Relaxed surfaces of FeCo5Al4 (P4/mmm)

Miller indices refer to the conventional cell with roughly a = 2.9 Å, c = 14.3 Å. A slab's termination, or an adsorbate's site, needn't be the most stable one. Unless it was free, the lattice is the bulk crystal's, which may come from another functional.

A (110) slab (20 Al, 25 Co and 5 Fe atoms, net moment 23.6 μB), relaxed in RPBE:
50
Lattice="4.063 0 0 0 14.4444 0 0 0 22.266" pbc="T T F"
Al 0 2.881 6.958
Al 0 5.779 6.992
Al 0 8.665 6.992
Al 0 11.563 6.958
Fe 0 0 7.069
Co 2.032 1.42 7.147
Co 2.032 4.324 7.111
Co 2.032 7.222 7.122
Co 2.032 10.121 7.111
Co 2.032 13.024 7.147
Fe 2.032 0 9.073
Co 0 1.396 9.096
Al 2.032 2.902 9.098
Co 0 4.324 9.121
Al 2.032 5.778 9.083
Co 0 7.222 9.126
Al 2.032 8.666 9.083
Co 0 10.121 9.121
Al 2.032 11.542 9.098
Co 0 13.048 9.096
Fe 0 0 11.133
Co 2.032 1.398 11.133
Al 0 2.883 11.133
Co 2.032 4.335 11.133
Al 0 5.776 11.133
Co 2.032 7.222 11.133
Al 0 8.668 11.133
Co 2.032 10.109 11.133
Al 0 11.562 11.133
Co 2.032 13.046 11.133
Co 0 4.324 13.145
Co 0 7.222 13.14
Co 0 10.121 13.145
Fe 2.032 0 13.193
Co 0 1.396 13.17
Al 2.032 2.902 13.168
Al 2.032 5.778 13.183
Al 2.032 8.666 13.183
Al 2.032 11.542 13.168
Co 0 13.048 13.17
Co 2.032 1.42 15.119
Co 2.032 7.222 15.144
Co 2.032 13.024 15.119
Fe 0 0 15.197
Co 2.032 4.324 15.155
Co 2.032 10.121 15.155
Al 0 2.881 15.308
Al 0 5.779 15.274
Al 0 8.665 15.274
Al 0 11.563 15.308

A (110) slab with H added as an adsorbate (40 Al, 50 Co, 10 Fe and 1 H atoms, net moment 47.7 μB), relaxed in RPBE with the first 60 atoms held:
101
Lattice="8.126 0 0 0 14.4444 0 0 0 22.266" pbc="T T F"
Al 0 2.881 5.708
Al 4.063 2.881 5.708
Al 0 5.779 5.742
Al 4.063 5.779 5.742
Al 0 8.665 5.742
Al 4.063 8.665 5.742
Al 0 11.563 5.708
Al 4.063 11.563 5.708
Fe 0 0 5.819
Fe 4.063 0 5.819
Co 2.032 1.42 5.897
Co 6.095 1.42 5.897
Co 2.032 4.324 5.861
Co 6.095 4.324 5.861
Co 2.032 7.222 5.872
Co 6.095 7.222 5.872
Co 2.032 10.121 5.861
Co 6.095 10.121 5.861
Co 2.032 13.024 5.897
Co 6.095 13.024 5.897
Fe 2.032 0 7.823
Fe 6.095 0 7.823
Co 0 1.396 7.846
Co 4.063 1.396 7.846
Al 2.032 2.902 7.848
Al 6.095 2.902 7.848
Al 2.032 5.778 7.833
Al 6.095 5.778 7.833
Al 2.032 8.666 7.833
Al 6.095 8.666 7.833
Al 2.032 11.542 7.848
Al 6.095 11.542 7.848
Co 0 13.048 7.846
Co 4.063 13.048 7.846
Co 0 4.324 7.871
Co 4.063 4.324 7.871
Co 0 7.222 7.876
Co 4.063 7.222 7.876
Co 0 10.121 7.871
Co 4.063 10.121 7.871
Fe 0 0 9.883
Fe 4.063 0 9.883
Co 2.032 1.398 9.883
Co 6.095 1.398 9.883
Al 0 2.883 9.883
Al 4.063 2.883 9.883
Co 2.032 4.335 9.883
Co 6.095 4.335 9.883
Al 0 5.776 9.883
Al 4.063 5.776 9.883
Co 2.032 7.222 9.883
Co 6.095 7.222 9.883
Al 0 8.668 9.883
Al 4.063 8.668 9.883
Co 2.032 10.109 9.883
Co 6.095 10.109 9.883
Al 0 11.562 9.883
Al 4.063 11.562 9.883
Co 2.032 13.046 9.883
Co 6.095 13.046 9.883
Fe 2.032 0.001 11.945
Fe 6.095 0.003 11.946
Co 0.003 1.397 11.92
Co 4.061 1.398 11.921
Al 2.033 2.909 11.923
Al 6.095 2.897 11.911
Co 0.002 4.326 11.895
Co 4.064 4.328 11.896
Al 2.031 5.779 11.9
Al 6.096 5.777 11.925
Co 0.001 7.22 11.893
Co 4.064 7.218 11.894
Al 2.033 8.661 11.938
Al 6.095 8.671 11.926
Co 0.003 10.119 11.896
Co 4.061 10.119 11.896
Al 2.032 11.542 11.918
Al 6.095 11.542 11.921
Co -0.001 13.05 11.921
Co 4.064 13.05 11.921
Fe 0 0.006 13.947
Fe 4.064 0.006 13.947
Co 2.032 1.432 13.87
Co 6.095 1.432 13.87
Co 6.092 4.308 13.891
Co 2.027 4.405 13.903
Co 2.028 7.146 13.9
Co 6.093 7.236 13.884
Co 2.032 10.114 13.907
Co 6.095 10.104 13.903
Co 2.032 13.023 13.871
Co 6.095 13.027 13.872
Al 4.114 5.775 14.012
Al 8.077 5.775 14.012
Al 4.049 8.649 14.027
Al 0.014 8.65 14.027
Al 0.014 2.9 14.06
Al 4.048 2.901 14.061
Al 4.069 11.557 14.056
Al 8.121 11.557 14.056
H 2.252 5.774 14.889

A (110) slab with H added as an adsorbate (40 Al, 50 Co, 10 Fe and 1 H atoms, net moment 47.3 μB), relaxed in RPBE with the first 60 atoms held:
101
Lattice="8.126 0 0 0 14.4444 0 0 0 22.266" pbc="T T F"
Al 0 2.881 5.708
Al 4.063 2.881 5.708
Al 0 5.779 5.742
Al 4.063 5.779 5.742
Al 0 8.665 5.742
Al 4.063 8.665 5.742
Al 0 11.563 5.708
Al 4.063 11.563 5.708
Fe 0 0 5.819
Fe 4.063 0 5.819
Co 2.032 1.42 5.897
Co 6.095 1.42 5.897
Co 2.032 4.324 5.861
Co 6.095 4.324 5.861
Co 2.032 7.222 5.872
Co 6.095 7.222 5.872
Co 2.032 10.121 5.861
Co 6.095 10.121 5.861
Co 2.032 13.024 5.897
Co 6.095 13.024 5.897
Fe 2.032 0 7.823
Fe 6.095 0 7.823
Co 0 1.396 7.846
Co 4.063 1.396 7.846
Al 2.032 2.902 7.848
Al 6.095 2.902 7.848
Al 2.032 5.778 7.833
Al 6.095 5.778 7.833
Al 2.032 8.666 7.833
Al 6.095 8.666 7.833
Al 2.032 11.542 7.848
Al 6.095 11.542 7.848
Co 0 13.048 7.846
Co 4.063 13.048 7.846
Co 0 4.324 7.871
Co 4.063 4.324 7.871
Co 0 7.222 7.876
Co 4.063 7.222 7.876
Co 0 10.121 7.871
Co 4.063 10.121 7.871
Fe 0 0 9.883
Fe 4.063 0 9.883
Co 2.032 1.398 9.883
Co 6.095 1.398 9.883
Al 0 2.883 9.883
Al 4.063 2.883 9.883
Co 2.032 4.335 9.883
Co 6.095 4.335 9.883
Al 0 5.776 9.883
Al 4.063 5.776 9.883
Co 2.032 7.222 9.883
Co 6.095 7.222 9.883
Al 0 8.668 9.883
Al 4.063 8.668 9.883
Co 2.032 10.109 9.883
Co 6.095 10.109 9.883
Al 0 11.562 9.883
Al 4.063 11.562 9.883
Co 2.032 13.046 9.883
Co 6.095 13.046 9.883
Fe 2.034 0 11.925
Fe 6.098 0 11.942
Co 4.063 1.395 11.92
Co 8.124 1.394 11.922
Al 2.032 2.893 11.924
Al 6.094 2.902 11.914
Co 0.001 4.324 11.893
Co 4.062 4.327 11.892
Al 2.031 5.777 11.932
Al 6.095 5.777 11.934
Co 0 7.222 11.89
Co 4.063 7.222 11.891
Al 2.031 8.668 11.932
Al 6.095 8.667 11.934
Co 0.001 10.12 11.893
Co 4.062 10.117 11.892
Al 6.094 11.543 11.914
Al 2.032 11.552 11.924
Co 4.063 13.049 11.92
Co 8.124 13.05 11.922
Co 2.033 1.394 13.899
Co 6.092 1.422 13.862
Co 2.03 4.315 13.899
Co 6.095 4.313 13.903
Co 2.032 7.222 13.894
Co 6.094 7.222 13.897
Co 2.03 10.129 13.9
Co 6.095 10.131 13.903
Co 2.033 13.05 13.899
Co 6.092 13.022 13.862
Fe 4.087 0 13.963
Fe 8.109 0 13.977
Al 4.065 5.774 14.02
Al 8.123 5.775 14.02
Al 4.065 8.67 14.02
Al 8.123 8.67 14.02
Al 0.007 2.868 14.058
Al 4.054 2.875 14.054
Al 0.007 11.576 14.058
Al 4.054 11.57 14.054
H 1.671 0 14.85

A (110) slab with CH3 added as an adsorbate (40 Al, 1 C, 50 Co, 10 Fe and 3 H atoms, net moment 47.7 μB), relaxed in RPBE with the first 60 atoms held:
104
Lattice="8.126 0 0 0 14.4444 0 0 0 22.266" pbc="T T F"
Al 0 2.881 5.708
Al 4.063 2.881 5.708
Al 0 5.779 5.742
Al 4.063 5.779 5.742
Al 0 8.665 5.742
Al 4.063 8.665 5.742
Al 0 11.563 5.708
Al 4.063 11.563 5.708
Fe 0 0 5.819
Fe 4.063 0 5.819
Co 2.032 1.42 5.897
Co 6.095 1.42 5.897
Co 2.032 4.324 5.861
Co 6.095 4.324 5.861
Co 2.032 7.222 5.872
Co 6.095 7.222 5.872
Co 2.032 10.121 5.861
Co 6.095 10.121 5.861
Co 2.032 13.024 5.897
Co 6.095 13.024 5.897
Fe 2.032 0 7.823
Fe 6.095 0 7.823
Co 0 1.396 7.846
Co 4.063 1.396 7.846
Al 2.032 2.902 7.848
Al 6.095 2.902 7.848
Al 2.032 5.778 7.833
Al 6.095 5.778 7.833
Al 2.032 8.666 7.833
Al 6.095 8.666 7.833
Al 2.032 11.542 7.848
Al 6.095 11.542 7.848
Co 0 13.048 7.846
Co 4.063 13.048 7.846
Co 0 4.324 7.871
Co 4.063 4.324 7.871
Co 0 7.222 7.876
Co 4.063 7.222 7.876
Co 0 10.121 7.871
Co 4.063 10.121 7.871
Fe 0 0 9.883
Fe 4.063 0 9.883
Co 2.032 1.398 9.883
Co 6.095 1.398 9.883
Al 0 2.883 9.883
Al 4.063 2.883 9.883
Co 2.032 4.335 9.883
Co 6.095 4.335 9.883
Al 0 5.776 9.883
Al 4.063 5.776 9.883
Co 2.032 7.222 9.883
Co 6.095 7.222 9.883
Al 0 8.668 9.883
Al 4.063 8.668 9.883
Co 2.032 10.109 9.883
Co 6.095 10.109 9.883
Al 0 11.562 9.883
Al 4.063 11.562 9.883
Co 2.032 13.046 9.883
Co 6.095 13.046 9.883
Fe 2.034 -0.001 11.945
Fe 6.097 0.003 11.944
Co 0.008 1.397 11.918
Co 4.059 1.395 11.918
Al 2.03 2.914 11.94
Al 6.095 2.891 11.902
Co 0.002 4.33 11.901
Co 4.053 4.319 11.894
Al 2.032 5.778 11.915
Al 6.093 5.777 11.913
Co 0.002 7.216 11.9
Co 4.054 7.228 11.893
Al 6.095 8.676 11.916
Co 0.007 10.119 11.893
Co 4.06 10.121 11.895
Al 2.034 11.544 11.916
Al 6.097 11.543 11.92
Co 0.001 13.049 11.919
Co 4.067 13.049 11.92
Al 2.031 8.658 11.954
Fe 0.003 -0.001 13.944
Fe 4.071 0.002 13.946
Co 2.038 1.421 13.875
Co 6.1 1.43 13.867
Co 6.119 4.291 13.864
Co 6.119 7.254 13.862
Co 2.035 10.131 13.914
Co 6.101 10.104 13.897
Co 2.036 13.022 13.872
Co 6.098 13.028 13.871
Al 0.023 2.894 14.037
Al 4.06 2.894 14.048
Co 2.073 4.436 13.958
Al 4.172 5.775 13.952
Al 8.073 5.772 14.007
Co 2.075 7.12 13.952
Al 0.023 8.659 14.002
Al 4.061 8.659 14.015
Al 4.079 11.56 14.057
Al 8.12 11.562 14.056
C 1.493 5.784 15.606
H 2.049 6.708 15.923
H 2.086 4.927 15.999
H 0.55 5.794 16.19

A (110) slab with CH3 added as an adsorbate (40 Al, 1 C, 50 Co, 10 Fe and 3 H atoms, net moment 47.2 μB), relaxed in RPBE with the first 60 atoms held:
104
Lattice="8.126 0 0 0 14.4444 0 0 0 22.266" pbc="T T F"
Al 0 2.881 5.708
Al 4.063 2.881 5.708
Al 0 5.779 5.742
Al 4.063 5.779 5.742
Al 0 8.665 5.742
Al 4.063 8.665 5.742
Al 0 11.563 5.708
Al 4.063 11.563 5.708
Fe 0 0 5.819
Fe 4.063 0 5.819
Co 2.032 1.42 5.897
Co 6.095 1.42 5.897
Co 2.032 4.324 5.861
Co 6.095 4.324 5.861
Co 2.032 7.222 5.872
Co 6.095 7.222 5.872
Co 2.032 10.121 5.861
Co 6.095 10.121 5.861
Co 2.032 13.024 5.897
Co 6.095 13.024 5.897
Fe 2.032 0 7.823
Fe 6.095 0 7.823
Co 0 1.396 7.846
Co 4.063 1.396 7.846
Al 2.032 2.902 7.848
Al 6.095 2.902 7.848
Al 2.032 5.778 7.833
Al 6.095 5.778 7.833
Al 2.032 8.666 7.833
Al 6.095 8.666 7.833
Al 2.032 11.542 7.848
Al 6.095 11.542 7.848
Co 0 13.048 7.846
Co 4.063 13.048 7.846
Co 0 4.324 7.871
Co 4.063 4.324 7.871
Co 0 7.222 7.876
Co 4.063 7.222 7.876
Co 0 10.121 7.871
Co 4.063 10.121 7.871
Fe 0 0 9.883
Fe 4.063 0 9.883
Co 2.032 1.398 9.883
Co 6.095 1.398 9.883
Al 0 2.883 9.883
Al 4.063 2.883 9.883
Co 2.032 4.335 9.883
Co 6.095 4.335 9.883
Al 0 5.776 9.883
Al 4.063 5.776 9.883
Co 2.032 7.222 9.883
Co 6.095 7.222 9.883
Al 0 8.668 9.883
Al 4.063 8.668 9.883
Co 2.032 10.109 9.883
Co 6.095 10.109 9.883
Al 0 11.562 9.883
Al 4.063 11.562 9.883
Co 2.032 13.046 9.883
Co 6.095 13.046 9.883
Fe 2.03 0 11.934
Fe 6.107 0 11.937
Co 0.004 1.395 11.925
Co 4.058 1.398 11.918
Al 2.033 2.887 11.943
Al 6.093 2.906 11.909
Co 0.003 4.325 11.89
Co 4.059 4.328 11.891
Al 2.031 5.778 11.931
Al 6.094 5.777 11.933
Co -0.001 7.222 11.888
Co 4.063 7.222 11.889
Al 2.031 8.667 11.931
Al 6.094 8.667 11.933
Co 0.003 10.119 11.89
Co 4.059 10.116 11.891
Al 6.093 11.538 11.909
Al 2.033 11.557 11.942
Co 0.004 13.049 11.925
Co 4.058 13.046 11.918
Fe 4.124 0 13.923
Co 2.035 1.361 13.944
Co 6.097 1.428 13.853
Co 2.028 4.33 13.908
Co 6.092 4.316 13.902
Co 2.03 7.222 13.896
Co 6.092 7.222 13.896
Co 2.028 10.114 13.908
Co 6.092 10.128 13.902
Co 6.097 13.016 13.852
Co 2.035 13.083 13.944
Fe 8.096 0 13.988
Al 0.003 2.881 14.03
Al 4.052 2.875 14.039
Al 4.065 5.777 14.02
Al 8.118 5.779 14.017
Al 4.065 8.667 14.02
Al 8.118 8.665 14.017
Al 0.003 11.563 14.03
Al 4.052 11.569 14.039
C 1.455 0 15.573
H 2.035 0.891 15.932
H 2.035 13.555 15.934
H 0.513 0 16.163

A (110) slab (40 Al, 50 Co and 10 Fe atoms, net moment 47.2 μB), relaxed in RPBE with the first 60 atoms held:
100
Lattice="8.126 0 0 0 14.4444 0 0 0 22.266" pbc="T T F"
Al 0 2.881 5.708
Al 4.063 2.881 5.708
Al 0 5.779 5.742
Al 4.063 5.779 5.742
Al 0 8.665 5.742
Al 4.063 8.665 5.742
Al 0 11.563 5.708
Al 4.063 11.563 5.708
Fe 0 0 5.819
Fe 4.063 0 5.819
Co 2.032 1.42 5.897
Co 6.095 1.42 5.897
Co 2.032 4.324 5.861
Co 6.095 4.324 5.861
Co 2.032 7.222 5.872
Co 6.095 7.222 5.872
Co 2.032 10.121 5.861
Co 6.095 10.121 5.861
Co 2.032 13.024 5.897
Co 6.095 13.024 5.897
Fe 2.032 0 7.823
Fe 6.095 0 7.823
Co 0 1.396 7.846
Co 4.063 1.396 7.846
Al 2.032 2.902 7.848
Al 6.095 2.902 7.848
Al 2.032 5.778 7.833
Al 6.095 5.778 7.833
Al 2.032 8.666 7.833
Al 6.095 8.666 7.833
Al 2.032 11.542 7.848
Al 6.095 11.542 7.848
Co 0 13.048 7.846
Co 4.063 13.048 7.846
Co 0 4.324 7.871
Co 4.063 4.324 7.871
Co 0 7.222 7.876
Co 4.063 7.222 7.876
Co 0 10.121 7.871
Co 4.063 10.121 7.871
Fe 0 0 9.883
Fe 4.063 0 9.883
Co 2.032 1.398 9.883
Co 6.095 1.398 9.883
Al 0 2.883 9.883
Al 4.063 2.883 9.883
Co 2.032 4.335 9.883
Co 6.095 4.335 9.883
Al 0 5.776 9.883
Al 4.063 5.776 9.883
Co 2.032 7.222 9.883
Co 6.095 7.222 9.883
Al 0 8.668 9.883
Al 4.063 8.668 9.883
Co 2.032 10.109 9.883
Co 6.095 10.109 9.883
Al 0 11.562 9.883
Al 4.063 11.562 9.883
Co 2.032 13.046 9.883
Co 6.095 13.046 9.883
Fe 2.032 0 11.943
Fe 6.096 0 11.942
Co 0.001 1.396 11.919
Co 4.064 1.396 11.919
Al 2.032 2.902 11.919
Al 6.096 2.901 11.916
Co 0.001 4.325 11.895
Co 4.063 4.324 11.894
Al 2.033 5.778 11.932
Al 6.095 5.777 11.934
Co 0.001 7.222 11.89
Co 4.064 7.222 11.89
Al 2.032 8.666 11.934
Al 6.096 8.667 11.931
Co 0.001 10.12 11.895
Co 4.064 10.12 11.895
Al 2.033 11.543 11.917
Al 6.095 11.542 11.918
Co 0.001 13.049 11.919
Co 4.064 13.049 11.919
Fe 0.002 0 13.945
Fe 4.065 0 13.945
Co 2.034 1.417 13.869
Co 6.097 1.421 13.868
Co 2.035 4.33 13.908
Co 6.098 4.319 13.903
Co 2.035 7.216 13.898
Co 6.098 7.226 13.893
Co 2.034 10.125 13.906
Co 6.097 10.117 13.905
Co 2.033 13.024 13.87
Co 6.096 13.026 13.868
Al -0.001 5.779 14.024
Al 4.07 5.779 14.025
Al 0.005 8.665 14.023
Al 4.063 8.665 14.023
Al 0.005 2.881 14.058
Al 4.063 2.881 14.058
Al 0 11.564 14.058
Al 4.067 11.564 14.058
